Relaxed crystal structures

BaPtCd2 (Cmcm), relaxed in r2SCAN:
{"group": "Cmcm", "cell": {"a": 4.491, "b": 11.28, "c": 8.253}, "sites": [["Ba", "4c", 0, 0.0568, 0.25], ["Pt", "4c", 0, 0.7784, 0.25], ["Cd", "8f", 0, 0.3396, 0.0565]]}

Nb3Cd (Pm-3n), relaxed in r2SCAN:
{"group": "Pm-3n", "cell": {"a": 5.28}, "sites": [["Nb", "6c", 0.25, 0, 0.5], ["Cd", "2a", 0, 0, 0]]}

Ba2Rh3Cd (R-3m), relaxed in r2SCAN:
{"group": "R-3m", "cell": {"a": 5.789, "c": 13.405}, "sites": [["Ba", "6c", 0, 0, 0.3763], ["Cd", "3a", 0, 0, 0], ["Rh", "9d", 0.5, 0, 0.5]]}

Zr4PtCd (P4/mmm), relaxed in r2SCAN:
{"group": "P4/mmm", "cell": {"a": 3.358, "c": 11.313}, "sites": [["Pt", "1a", 0, 0, 0], ["Cd", "1d", 0.5, 0.5, 0.5], ["Zr", "2h", 0.5, 0.5, 0.1463], ["Zr", "2g", 0, 0, 0.3251]]}

Zr4PtCd (P4/mmm), relaxed in PBEsol:
{"group": "P4/mmm", "cell": {"a": 3.333, "c": 11.111}, "sites": [["Pt", "1a", 0, 0, 0], ["Cd", "1d", 0.5, 0.5, 0.5], ["Zr", "2h", 0.5, 0.5, 0.1468], ["Zr", "2g", 0, 0, 0.3257]]}
